Relaxed surfaces of VIrBe4 (F-43m)

Miller indices refer to the conventional cell with roughly a = 6.1 Å. A slab's termination, or an adsorbate's site, needn't be the most stable one. Unless it was free, the lattice is the bulk crystal's, which may come from another functional.

A (111) slab (16 Be, 4 Ir and 4 V atoms), relaxed in PBEsol with the first 8 atoms held:
24
Lattice="4.2878 0 0 -2.1439 3.7133 0 0 0 27.2559" pbc="T T F"
Ir 0 0 12.099
Be 2.144 1.238 12.551
V 0 2.476 12.974
Be 1.084 0.626 14.282
Be 3.204 0.626 14.282
Be 2.144 2.462 14.282
Ir 0 2.476 15.6
Be 0 0 16.052
Be 0 1.233 7.327
Be -1.076 3.097 7.327
Be 1.076 3.097 7.327
Ir 2.144 1.238 8.693
Be 0 2.476 9.033
V 0 0 9.422
Be -1.062 1.862 10.794
Be 1.062 1.862 10.794
Be 0 3.702 10.794
V 2.144 1.238 16.485
Be 0 1.216 17.787
Be -1.091 3.106 17.787
Be 1.091 3.106 17.787
Ir 2.144 1.238 19.112
Be 0 2.476 19.627
V 0 0 19.872

A (110) slab (20 Be, 5 Ir and 5 V atoms), relaxed in PBEsol:
30
Lattice="4.2878 0 0 0 6.0638 0 0 0 25.3036" pbc="T T F"
Be 0 2.148 7.403
Be 1.069 3.768 8.332
Be 3.219 3.768 8.332
V 0 0.025 8.375
Ir 2.144 1.535 8.489
Be 2.144 5.304 9.334
Be 0 2.293 9.483
Be 1.054 0.763 10.514
Be 3.234 0.763 10.514
V 2.144 3.05 10.483
Ir 0 4.575 10.499
Be 0 2.285 11.582
Be 2.144 5.305 11.586
V 0 0.024 12.652
Ir 2.144 1.533 12.652
Be 1.081 3.811 12.652
Be 3.207 3.811 12.652
Be 0 2.285 13.722
Be 2.144 5.305 13.718
Be 1.054 0.763 14.79
Be 3.234 0.763 14.79
V 2.144 3.05 14.821
Ir 0 4.575 14.805
Be 0 2.293 15.82
Be 2.144 5.304 15.97
Ir 2.144 1.535 16.814
V 0 0.025 16.928
Be 1.069 3.768 16.971
Be 3.219 3.768 16.971
Be 0 2.148 17.9

A (311) slab (24 Be, 6 Ir and 6 V atoms), relaxed in PBEsol with the first 14 atoms held:
36
Lattice="4.2878 0 0 -2.1439 7.1105 0 0 0 24.8417" pbc="T T F"
Ir 2.144 4.525 10.248
Be 2.144 0.632 10.937
V 0 3.878 11.62
Be -1.06 6.144 11.84
Be 1.06 6.144 11.84
Be 2.144 2.593 11.861
Ir 0 1.293 12.077
Be 2.144 4.51 12.765
V 2.144 0.646 13.448
Be 1.084 2.912 13.669
Be 3.204 2.912 13.669
Be 2.144 6.471 13.689
Ir 0 5.171 13.905
Be 0 1.278 14.593
Be 0 0.095 7.39
V 2.144 3.188 7.962
Be 0 1.964 8.208
Be -1.1 5.56 8.179
Be 1.1 5.56 8.179
Ir 2.144 0.7 8.547
Be 0 3.905 9.053
V 0 0.039 9.8
Be 1.058 2.318 10.01
Be 3.229 2.318 10.01
Be 0 5.816 10.018
V 2.144 4.523 15.337
Be 0 3.282 15.516
Be -1.065 6.816 15.484
Be 1.065 6.816 15.484
Ir 2.144 1.906 15.829
Be 0 5.152 16.533
V 0 1.315 17.025
Be 1.08 3.527 17.346
Be 3.207 3.527 17.346
Ir 2.144 5.899 17.304
Be 0 7.095 17.438

A (100) slab (40 Be, 10 Ir and 10 V atoms), relaxed in PBEsol:
60
Lattice="6.0638 0 0 0 6.0638 0 0 0 29.7195" pbc="T T F"
V 0 0 7.438
Be 3.776 0.75 8.008
Be 5.314 2.288 8.008
Be 0.75 3.776 8.008
Be 2.288 5.313 8.008
Ir 1.425 1.424 8.894
Ir 4.639 4.639 8.894
Be 3.768 2.296 9.478
Be 2.296 3.768 9.478
Be 5.255 0.809 9.555
Be 0.809 5.255 9.555
V 3.032 0 10.269
V 0 3.032 10.269
Be 0.765 0.767 11.086
Be 2.276 2.278 11.055
Be 3.788 3.786 11.055
Be 5.299 5.297 11.086
Ir 4.556 1.506 11.835
Ir 1.508 4.558 11.835
Be 2.273 0.773 12.573
Be 0.772 2.274 12.571
Be 5.292 3.79 12.571
Be 3.791 5.291 12.573
V 0 0 13.339
V 3.032 3.032 13.343
Be 3.799 0.766 14.108
Be 5.299 2.266 14.11
Be 0.764 3.797 14.11
Be 2.264 5.298 14.108
Ir 1.519 1.516 14.86
Ir 4.545 4.548 14.86
Be 5.299 0.765 15.609
Be 3.799 2.266 15.611
Be 2.264 3.798 15.611
Be 0.764 5.298 15.609
V 3.032 0 16.377
V 0 3.032 16.38
Be 0.772 0.758 17.149
Be 2.273 2.259 17.146
Be 3.791 3.805 17.146
Be 5.292 5.306 17.149
Ir 4.556 1.526 17.884
Ir 1.508 4.538 17.884
Be 0.765 2.265 18.634
Be 5.299 3.799 18.634
Be 2.276 0.754 18.664
Be 3.788 5.31 18.664
V 0 0 19.45
V 3.032 3.032 19.45
Be 3.768 0.736 20.241
Be 5.255 2.223 20.165
Be 0.809 3.841 20.165
Be 2.296 5.328 20.241
Ir 1.425 1.607 20.826
Ir 4.639 4.456 20.826
Be 5.314 0.744 21.711
Be 3.776 2.281 21.711
Be 2.288 3.782 21.711
Be 0.75 5.32 21.711
V 0 3.032 22.281
